Relaxed surfaces of TlAl3Mo3O11 (P63mc)

Miller indices refer to the conventional cell with roughly a = 5.6 Å, c = 13.9 Å. A slab's termination, or an adsorbate's site, needn't be the most stable one. Unless it was free, the lattice is the bulk crystal's, which may come from another functional.

A (10-13) slab (24 Al, 24 Mo, 88 O and 8 Tl atoms), relaxed in r2SCAN with the first 72 atoms held:
144
Lattice="5.6071 0 0 2.8035 20.2011 0 0 0 29.9718" pbc="T T F"
O 1.374 3.526 12.034
O 4.233 3.526 12.034
O 1.536 10.266 11.952
O 4.071 10.266 11.952
O 4.235 16.967 12.005
O 6.979 16.967 12.005
Al 5.607 0.192 12.091
Mo 2.804 4.958 12.146
Mo 4.065 15 12.202
Mo 7.149 15 12.202
Al 5.607 18.286 12.235
Al 2.804 11.695 12.382
O 1.372 6.258 12.589
O 4.235 6.258 12.589
O 4.178 13.02 12.617
O 7.036 13.02 12.617
O 4.339 19.672 12.62
O 6.875 19.672 12.62
Al 5.607 9.709 12.652
O 5.607 1.505 13.458
O 5.607 15.103 13.594
O 2.804 1.741 13.749
Tl 2.804 8.467 13.695
O 2.804 15.179 13.723
O 5.607 8.348 13.795
Al 5.607 6.435 13.917
Mo 1.262 3.032 13.996
Mo 4.345 3.032 13.996
O 5.607 11.022 14.018
Mo 5.607 13.074 14.052
O 5.607 18.088 14.141
Al 5.607 20.044 14.064
O 2.804 4.419 14.155
O 5.607 4.545 14.235
O 2.804 11.304 14.266
Tl 2.804 17.984 14.256
O 1.268 6.765 15.316
O 4.339 6.765 15.316
O 1.429 0.025 15.398
O 4.178 0.025 15.398
O 4.175 13.465 15.369
O 7.039 13.465 15.369
Mo 5.607 1.456 15.51
Al 5.607 16.891 15.455
Mo 4.345 11.498 15.566
Mo 6.869 11.498 15.566
Al 2.804 14.785 15.599
Al 5.607 8.193 15.746
O 1.432 2.756 15.954
O 4.175 2.756 15.954
Al 2.804 6.207 16.016
O 1.374 9.518 15.981
O 4.233 9.518 15.981
O 4.071 16.17 15.984
O 7.143 16.17 15.984
O 5.607 18.204 16.822
O 2.804 11.602 16.958
Tl 5.607 4.965 17.059
O 5.607 11.677 17.087
O 2.804 18.44 17.114
O 2.804 4.846 17.159
Al 2.804 2.933 17.281
O 2.804 7.52 17.382
Mo 2.804 9.573 17.416
Al 2.804 16.543 17.429
Mo 4.345 19.731 17.36
Mo 6.869 19.731 17.36
O 5.607 0.917 17.519
O 2.804 14.586 17.505
O 2.804 1.043 17.6
O 5.607 7.802 17.63
Tl 5.607 14.482 17.62
O 5.607 18.855 7.086
O 2.804 2.412 7.378
Mo 2.804 0.578 7.569
O 2.804 18.236 7.618
Tl 5.607 11.888 8.043
O 1.195 0.341 8.484
O 4.413 0.341 8.484
O 4.308 13.776 8.63
O 6.906 13.776 8.63
Mo 4.349 18.455 8.775
Mo 6.865 18.455 8.775
Al 2.804 3.447 8.926
Al 5.607 1.589 9.114
Al 5.607 14.953 9.149
O 4.287 16.503 9.213
O 6.927 16.503 9.213
O 1.19 2.996 9.35
O 4.417 2.996 9.35
Al 2.804 13.28 9.357
O 2.804 5.119 9.902
O 2.804 8.242 10.158
O 2.804 11.652 10.154
O 2.804 18.58 10.18
O 5.607 18.684 10.34
O 5.607 5.336 10.415
Mo 2.804 16.566 10.644
Al 5.607 3.492 10.737
Mo 1.53 6.631 10.689
Mo 4.077 6.631 10.689
Al 2.804 9.929 10.716
O 2.804 14.497 10.691
O 5.607 1.372 10.854
O 5.607 7.919 10.873
O 5.607 14.762 10.949
Tl 2.804 1.218 11.02
O 1.537 3.181 18.743
O 4.07 3.181 18.743
O 4.245 9.964 18.695
O 6.969 9.964 18.695
O 4.166 16.803 18.721
O 7.049 16.803 18.721
Al 5.607 11.258 18.806
Al 2.804 4.86 18.945
Al 2.804 13.342 18.885
Mo 5.607 18.076 18.857
Al 5.607 2.276 18.976
Mo 1.519 7.861 19.034
Mo 4.088 7.861 19.034
O 1.499 6.001 19.323
O 4.108 6.001 19.323
O 4.267 19.498 19.33
O 6.947 19.498 19.33
O 4.359 12.538 19.456
O 6.855 12.538 19.456
O 2.804 14.747 20.141
O 5.607 8.162 20.156
Al 2.804 19.598 20.302
O 5.607 1.186 20.383
O 2.804 8.265 20.425
O 5.607 15.044 20.358
Tl 2.804 1.64 20.734
Al 5.607 13.302 20.837
Mo 4.061 16.281 20.839
Mo 7.153 16.281 20.839
O 5.607 17.631 20.844
O 2.804 17.914 20.994
Tl 2.804 11.046 21.583
O 4.222 13.23 22.019
O 6.992 13.23 22.019
Mo 2.804 14.539 22.129
O 4.158 15.966 22.644
O 7.057 15.966 22.644

A (10-13) slab (24 Al, 24 Mo, 88 O and 8 Tl atoms), relaxed in r2SCAN with the first 72 atoms held:
144
Lattice="5.6071 0 0 2.8035 20.2011 0 0 0 29.9718" pbc="T T F"
O 1.374 3.526 12.034
O 4.233 3.526 12.034
O 1.536 10.266 11.952
O 4.071 10.266 11.952
O 4.235 16.967 12.005
O 6.979 16.967 12.005
Al 5.607 0.192 12.091
Mo 2.804 4.958 12.146
Mo 4.065 15 12.202
Mo 7.149 15 12.202
Al 5.607 18.286 12.235
Al 2.804 11.695 12.382
O 1.372 6.258 12.589
O 4.235 6.258 12.589
O 4.178 13.02 12.617
O 7.036 13.02 12.617
O 4.339 19.672 12.62
O 6.875 19.672 12.62
Al 5.607 9.709 12.652
O 5.607 1.505 13.458
O 5.607 15.103 13.594
O 2.804 1.741 13.749
Tl 2.804 8.467 13.695
O 2.804 15.179 13.723
O 5.607 8.348 13.795
Al 5.607 6.435 13.917
Mo 1.262 3.032 13.996
Mo 4.345 3.032 13.996
O 5.607 11.022 14.018
Mo 5.607 13.074 14.052
O 5.607 18.088 14.141
Al 5.607 20.044 14.064
O 2.804 4.419 14.155
O 5.607 4.545 14.235
O 2.804 11.304 14.266
Tl 2.804 17.984 14.256
O 1.268 6.765 15.316
O 4.339 6.765 15.316
O 1.429 0.025 15.398
O 4.178 0.025 15.398
O 4.175 13.465 15.369
O 7.039 13.465 15.369
Mo 5.607 1.456 15.51
Al 5.607 16.891 15.455
Mo 4.345 11.498 15.566
Mo 6.869 11.498 15.566
Al 2.804 14.785 15.599
Al 5.607 8.193 15.746
O 1.432 2.756 15.954
O 4.175 2.756 15.954
Al 2.804 6.207 16.016
O 1.374 9.518 15.981
O 4.233 9.518 15.981
O 4.071 16.17 15.984
O 7.143 16.17 15.984
O 5.607 18.204 16.822
O 2.804 11.602 16.958
Tl 5.607 4.965 17.059
O 5.607 11.677 17.087
O 2.804 18.44 17.114
O 2.804 4.846 17.159
Al 2.804 2.933 17.281
O 2.804 7.52 17.382
Mo 2.804 9.573 17.416
Al 2.804 16.543 17.429
Mo 4.345 19.731 17.36
Mo 6.869 19.731 17.36
O 5.607 0.917 17.519
O 2.804 14.586 17.505
O 2.804 1.043 17.6
O 5.607 7.802 17.63
Tl 5.607 14.482 17.62
O 2.804 1.926 7.129
O 5.607 18.194 7.198
Mo 5.607 20.17 7.503
O 2.804 18.293 7.611
Tl 5.607 11.87 8.05
O 1.295 0.287 8.628
O 4.312 0.287 8.628
Al 2.804 2.888 8.568
O 4.311 13.748 8.63
O 6.903 13.748 8.63
Mo 4.325 18.429 8.794
Mo 6.89 18.429 8.794
Al 5.607 1.522 9.086
Al 5.607 14.944 9.144
O 1.212 2.945 9.24
O 4.395 2.945 9.24
O 4.275 16.449 9.228
O 6.94 16.449 9.228
Al 2.804 13.269 9.356
O 2.804 5.181 10.032
O 2.804 8.218 10.226
O 2.804 11.64 10.155
O 2.804 18.549 10.22
O 5.607 18.652 10.338
O 5.607 5.324 10.371
Mo 2.804 16.543 10.64
Al 5.607 3.46 10.687
Mo 1.527 6.624 10.717
Mo 4.08 6.624 10.717
Al 2.804 9.931 10.722
O 2.804 14.476 10.699
O 5.607 1.405 10.854
O 5.607 7.92 10.851
O 5.607 14.75 10.954
Tl 2.804 1.231 11.058
O 1.536 3.184 18.743
O 4.071 3.184 18.743
O 4.244 9.971 18.713
O 6.97 9.971 18.713
O 4.165 16.798 18.725
O 7.049 16.798 18.725
Al 5.607 11.253 18.8
Al 2.804 4.867 18.943
Al 2.804 13.34 18.87
Mo 5.607 18.078 18.853
Al 5.607 2.277 18.973
Mo 1.513 7.868 19.028
Mo 4.094 7.868 19.028
O 1.499 6.008 19.322
O 4.108 6.008 19.322
O 4.269 19.496 19.334
O 6.945 19.496 19.334
O 4.359 12.54 19.456
O 6.855 12.54 19.456
O 2.804 14.739 20.143
O 5.607 8.172 20.173
Al 2.804 19.602 20.299
O 5.607 1.187 20.381
O 2.804 8.263 20.425
O 5.607 15.045 20.359
Tl 2.804 1.648 20.726
Al 5.607 13.3 20.816
Mo 4.061 16.283 20.841
Mo 7.153 16.283 20.841
O 5.607 17.625 20.85
O 2.804 17.912 20.997
Tl 2.804 10.894 21.412
O 4.229 13.23 22.013
O 6.985 13.23 22.013
Mo 2.804 14.488 22.12
O 4.159 15.945 22.633
O 7.055 15.945 22.633

A (10-10) slab (18 Al, 18 Mo, 66 O and 6 Tl atoms), relaxed in r2SCAN:
108
Lattice="5.6071 0 0 0 13.9953 0 0 0 30.8357" pbc="T T F"
O 0 7.39 6.995
O 2.804 7.874 7.425
Mo 1.342 7.005 8.31
Mo 4.265 7.005 8.31
Tl 0 10.863 8.483
O 0 5.487 8.877
O 2.804 5.772 8.874
O 2.804 10.64 9.176
O 1.404 8.288 9.691
O 4.204 8.288 9.691
Al 0 3.953 9.772
O 1.386 12.953 9.822
O 4.221 12.953 9.822
O 1.613 3.446 9.87
O 3.994 3.446 9.87
Mo 0 6.977 10.395
Al 2.804 11.915 10.419
Al 2.804 9.438 10.486
Al 2.804 4.811 10.588
Mo 0 13.812 10.652
Al 2.804 2.315 10.839
O 1.425 1.222 11.301
O 4.182 1.222 11.301
O 1.437 5.881 11.314
O 4.171 5.881 11.314
O 1.52 10.511 11.35
O 4.087 10.511 11.35
O 2.804 3.576 12.131
O 2.804 8.179 12.094
O 0 8.049 12.164
Al 0 10.644 12.167
O 0 12.558 12.184
O 2.804 12.949 12.165
Tl 0 3.521 12.478
Mo 1.265 0.033 12.891
Mo 4.342 0.033 12.891
Mo 1.548 7.001 13.064
Mo 4.059 7.001 13.064
Tl 2.804 10.588 13.649
O 2.804 1.134 13.807
O 0 1.254 13.841
O 2.804 5.56 13.824
O 0 5.915 13.815
Al 2.804 3.671 13.9
O 0 10.563 13.954
O 1.372 8.235 14.593
O 4.235 8.235 14.593
O 1.377 12.952 14.637
O 4.23 12.952 14.637
O 1.236 3.548 14.68
O 4.371 3.548 14.68
Mo 2.804 7.014 15.263
Al 0 9.298 15.36
Al 0 11.871 15.363
Al 0 2.3 15.475
Al 0 4.874 15.473
Mo 2.804 0.016 15.573
O 1.372 1.237 16.242
O 4.235 1.237 16.242
O 1.377 5.954 16.198
O 4.23 5.954 16.198
O 1.236 10.545 16.156
O 4.371 10.545 16.156
O 0 3.565 16.881
Al 2.804 10.669 16.936
O 2.804 8.131 17.029
O 0 8.251 16.994
O 2.804 12.558 17.012
O 0 12.913 17.021
Tl 2.804 3.59 17.187
Mo 1.548 0.004 17.771
Mo 4.059 0.004 17.771
Mo 1.265 7.03 17.945
Mo 4.342 7.03 17.945
Tl 0 10.519 18.357
O 0 1.051 18.672
O 2.804 1.181 18.742
Al 0 3.647 18.668
O 0 5.561 18.651
O 2.804 5.951 18.67
O 2.804 10.574 18.705
O 1.52 3.513 19.486
O 4.087 3.513 19.486
O 1.425 8.22 19.535
O 4.182 8.22 19.535
O 1.437 12.879 19.522
O 4.171 12.879 19.522
Al 2.804 9.313 19.996
Mo 0 6.814 20.184
Al 2.804 11.809 20.247
Al 2.804 2.44 20.35
Al 2.804 4.917 20.417
Mo 0 13.975 20.441
O 1.386 5.955 21.014
O 4.221 5.955 21.014
O 1.613 10.444 20.966
O 3.994 10.444 20.966
O 1.404 1.291 21.144
O 4.204 1.291 21.144
Al 0 10.95 21.064
O 2.804 3.642 21.66
O 0 12.485 21.959
O 2.804 12.769 21.961
Tl 0 3.865 22.352
Mo 1.342 0.008 22.525
Mo 4.265 0.008 22.525
O 2.804 0.876 23.41
O 0 0.392 23.841

A (0001) slab (6 Al, 6 Mo, 22 O and 2 Tl atoms), relaxed in r2SCAN with the first 12 atoms held:
36
Lattice="5.6071 0 0 -2.8035 4.8559 0 0 0 27.3376" pbc="T T F"
O 0 3.237 11.825
O 1.372 0.792 11.97
O 4.235 0.792 11.97
O 2.804 3.272 11.97
Al 0 0 13.05
O 0 1.464 14.288
Tl 2.804 1.619 14.298
O -1.536 4.124 14.288
O 1.536 4.124 14.288
Al 0 3.237 14.406
Al 0 0 15.587
O 0 3.237 16.301
Tl 0 3.237 6.214
O 1.376 0.794 7.128
O 4.231 0.794 7.128
O 2.804 3.267 7.128
Al 2.804 1.619 7.5
Al 0 0 7.74
O 2.804 1.619 9.323
O 0 1.651 9.735
O -1.374 4.03 9.735
O 1.374 4.03 9.735
Mo 2.804 0.128 10.727
Mo 1.512 2.364 10.727
Mo 4.095 2.364 10.727
O 1.246 0.72 16.832
O 4.361 0.72 16.832
O 2.804 3.417 16.832
Mo -1.236 2.524 17.79
Mo 1.236 2.524 17.79
Mo 0 4.664 17.79
Al 0 0 18.467
O 2.804 1.619 18.735
O 0 1.635 19.088
O -1.388 4.038 19.088
O 1.388 4.038 19.088

A (10-12) slab (18 Al, 18 Mo, 66 O and 6 Tl atoms), relaxed in r2SCAN with the first 47 atoms held:
108
Lattice="5.6071 0 0 0 17.0349 0 0 0 27.3139" pbc="T T F"
O 1.536 5.462 11.279
O 4.071 5.462 11.279
Al 2.804 6.947 11.419
O 1.429 8.293 11.387
O 4.178 8.293 11.387
Al 0 15.465 11.419
O 0 10.528 11.934
O 0 13.562 11.881
O 2.804 10.628 12.045
Tl 2.804 13.483 12.014
Al 0 5.054 12.075
Mo 2.804 0.296 12.518
O 1.372 1.659 12.696
O 4.235 1.659 12.696
O 1.374 15.906 12.691
O 4.233 15.906 12.691
Mo 0 8.63 12.783
O 0 6.611 13.156
Tl 2.804 4.042 13.344
O 2.804 6.936 13.343
Al 0 12.648 13.405
O 0 3.946 13.465
Al 0 2.094 13.962
O 1.432 9.273 13.997
O 4.175 9.273 13.997
Al 2.804 10.612 13.962
O 1.536 12.046 14.066
O 4.071 12.046 14.066
O 0 14.205 14.486
O 2.804 0.165 14.593
O 0 0.304 14.648
Mo 1.262 7.384 14.579
Mo 4.345 7.384 14.579
O 2.804 14.494 14.725
Mo 1.262 15.809 14.711
Mo 4.345 15.809 14.711
O 1.268 2.694 15.269
O 4.339 2.694 15.269
Al 0 4.179 15.409
O 1.374 5.525 15.377
O 4.233 5.525 15.377
Al 2.804 12.696 15.409
O 2.804 7.76 15.923
O 2.804 10.794 15.87
O 0 7.859 16.034
Tl 0 10.714 16.003
Al 2.804 2.285 16.065
O 4.108 8.004 7.303
O 1.222 8.574 7.26
O 4.284 10.811 7.437
Al 5.272 9.229 7.619
Tl 5.59 15.803 7.593
O 2.844 16.072 7.918
Al 2.598 7.949 8.109
O 3.041 13.259 8.065
Al 2.776 0.593 8.581
O 1.319 1.571 8.632
O 4.224 1.579 8.639
O 1.338 4.276 8.737
Mo 3.107 11.453 8.688
O 4.145 4.28 8.759
Mo 5.566 3.164 8.901
Al 2.888 14.702 9.044
Tl 5.456 6.642 9.086
O 2.826 9.409 9.178
O 2.73 6.689 9.426
O 5.595 9.597 9.412
O 1.339 11.965 9.701
Al 2.763 4.853 9.949
O 1.321 14.673 9.945
O 4.342 12.047 10.002
O 4.451 14.732 9.962
Al 0.099 13.282 10.096
O 2.742 0.217 10.399
O 2.73 2.957 10.609
Mo 4.07 10.113 10.6
Mo 1.574 10.154 10.593
O 5.576 0.127 10.718
Mo 4.246 1.633 10.742
Mo 1.201 1.669 10.697
O 5.53 3.298 10.862
Mo 0 14.573 16.49
O 1.449 13.211 16.738
O 4.157 13.213 16.739
O 1.361 15.999 16.694
O 4.25 16.004 16.695
Mo 2.804 5.91 16.783
O 2.803 3.845 17.229
O 2.803 1.07 17.411
O -0.001 4.056 17.365
Al 2.804 9.935 17.485
Tl 0.001 1.332 17.594
Al 2.805 16.354 17.614
Al 0.001 8.166 17.845
O 1.317 9.291 17.981
O 4.29 9.29 17.982
O 1.359 6.625 18.112
O 4.247 6.625 18.112
Mo 1.473 4.801 18.534
Mo 4.133 4.801 18.535
O 2.805 11.683 18.515
O 0 14.531 18.499
Mo 1.515 13.162 18.688
Mo 4.093 13.161 18.69
O 2.804 14.781 18.711
O 0.002 12.479 19.664
O 0 4.985 19.756
O 2.803 4.424 19.858

A (10-12) slab (18 Al, 18 Mo, 66 O and 6 Tl atoms), relaxed in r2SCAN with the first 47 atoms held:
108
Lattice="5.6071 0 0 0 17.0349 0 0 0 27.3139" pbc="T T F"
O 1.536 5.462 11.279
O 4.071 5.462 11.279
Al 2.804 6.947 11.419
O 1.429 8.293 11.387
O 4.178 8.293 11.387
Al 0 15.465 11.419
O 0 10.528 11.934
O 0 13.562 11.881
O 2.804 10.628 12.045
Tl 2.804 13.483 12.014
Al 0 5.054 12.075
Mo 2.804 0.296 12.518
O 1.372 1.659 12.696
O 4.235 1.659 12.696
O 1.374 15.906 12.691
O 4.233 15.906 12.691
Mo 0 8.63 12.783
O 0 6.611 13.156
Tl 2.804 4.042 13.344
O 2.804 6.936 13.343
Al 0 12.648 13.405
O 0 3.946 13.465
Al 0 2.094 13.962
O 1.432 9.273 13.997
O 4.175 9.273 13.997
Al 2.804 10.612 13.962
O 1.536 12.046 14.066
O 4.071 12.046 14.066
O 0 14.205 14.486
O 2.804 0.165 14.593
O 0 0.304 14.648
Mo 1.262 7.384 14.579
Mo 4.345 7.384 14.579
O 2.804 14.494 14.725
Mo 1.262 15.809 14.711
Mo 4.345 15.809 14.711
O 1.268 2.694 15.269
O 4.339 2.694 15.269
Al 0 4.179 15.409
O 1.374 5.525 15.377
O 4.233 5.525 15.377
Al 2.804 12.696 15.409
O 2.804 7.76 15.923
O 2.804 10.794 15.87
O 0 7.859 16.034
Tl 0 10.714 16.003
Al 2.804 2.285 16.065
O 4.112 8.003 7.303
O 1.229 8.57 7.259
O 4.292 10.808 7.438
Al 5.28 9.22 7.621
Tl 0.013 15.857 7.609
O 2.856 16.073 7.921
Al 2.604 7.946 8.111
O 3.046 13.256 8.064
Al 2.796 0.594 8.586
O 1.334 1.562 8.628
O 4.246 1.576 8.634
O 1.371 4.275 8.742
Mo 3.119 11.456 8.681
O 4.18 4.282 8.762
Mo 5.589 3.158 8.902
Al 2.901 14.704 9.044
Tl 5.469 6.629 9.085
O 2.821 9.415 9.175
O 2.738 6.693 9.43
O 5.596 9.593 9.413
O 1.344 11.955 9.695
Al 2.77 4.849 9.948
O 1.333 14.666 9.939
O 4.351 12.045 9.998
O 4.462 14.73 9.96
Al 0.109 13.282 10.095
O 2.782 0.218 10.403
O 2.777 2.959 10.607
Mo 1.573 10.149 10.598
Mo 4.071 10.113 10.6
O 5.601 0.124 10.712
Mo 4.302 1.647 10.728
Mo 1.248 1.663 10.709
O 5.579 3.298 10.867
Mo 5.603 14.585 16.49
O 1.457 13.199 16.741
O 4.138 13.238 16.737
O 1.354 16.012 16.697
O 4.252 16.019 16.697
Mo 2.804 5.915 16.781
O 2.803 3.848 17.231
O 2.801 1.082 17.414
O 0 4.062 17.362
Al 2.808 9.982 17.52
Tl 0 1.323 17.602
Al 2.803 16.369 17.61
Al 0.005 8.181 17.842
O 1.325 9.293 17.974
O 4.288 9.287 17.976
O 1.359 6.624 18.106
O 4.247 6.622 18.106
Mo 1.47 4.802 18.532
Mo 4.136 4.802 18.532
O 2.825 11.669 18.524
O 5.602 14.549 18.514
Mo 1.545 13.227 18.665
Mo 4.089 13.165 18.682
O 2.799 14.823 18.716
O 0.022 12.42 19.586
O 0 4.985 19.758
O 2.803 4.424 19.852

A (0001) slab (12 Al, 12 Mo, 44 O and 4 Tl atoms), relaxed in r2SCAN with the first 30 atoms held:
72
Lattice="5.6071 0 0 0 9.7117 0 0 0 28.6933" pbc="T T F"
O 0 3.237 11.825
O 2.804 8.093 11.825
O 1.372 0.792 11.97
O 4.235 0.792 11.97
O 2.804 3.272 11.97
O 1.432 5.648 11.97
O 4.175 5.648 11.97
O 0 8.128 11.97
Al 0 0 13.05
Al 2.804 4.856 13.05
O 0 1.464 14.288
Tl 2.804 1.619 14.298
O 1.536 4.124 14.288
O 4.071 4.124 14.288
O 2.804 6.32 14.288
Tl 0 6.474 14.298
O 1.268 8.98 14.288
O 4.339 8.98 14.288
Al 0 3.237 14.406
Al 2.804 8.093 14.406
Al 0 0 15.587
Al 2.804 4.856 15.587
O 0 3.237 16.301
O 2.804 8.093 16.301
O 1.374 0.793 16.675
O 4.233 0.793 16.675
O 2.804 3.269 16.675
O 1.429 5.649 16.675
O 4.178 5.649 16.675
O 0 8.125 16.675
Tl 2.804 6.997 5.745
O 1.496 5.752 7.339
O 4.111 5.752 7.339
O 0 8.393 7.423
Al 0 6.627 7.583
Al 2.804 5.202 8.469
Al 0 9.473 8.799
O 2.804 1.597 9.307
O 0 6.504 9.374
O 0 1.49 9.575
O 1.457 4.088 9.637
O 4.15 4.088 9.637
O 2.804 6.507 9.724
O 1.416 8.895 9.724
O 4.192 8.895 9.724
Mo 1.549 2.361 10.69
Mo 4.058 2.361 10.69
Mo 0 4.985 10.714
Mo 2.804 0.188 10.771
Mo 1.265 7.191 10.791
Mo 4.342 7.191 10.791
Mo 1.253 2.504 17.696
Mo 4.354 2.504 17.696
Mo 0 4.713 17.694
Mo 1.532 7.366 17.782
Mo 4.075 7.366 17.782
Mo 2.804 9.526 17.781
O 2.804 1.64 18.843
O 0 6.465 18.76
O 0 1.637 18.907
O 1.372 4.068 18.931
O 4.235 4.068 18.931
O 1.335 8.913 18.996
O 4.272 8.913 18.996
O 2.804 6.364 19.061
Al 2.804 4.627 19.801
Al 0 0.28 20.089
Al 2.804 1.709 20.729
O 1.326 0.877 21.125
O 4.281 0.877 21.125
O 2.804 3.456 21.084
Tl 0 2.361 22.556
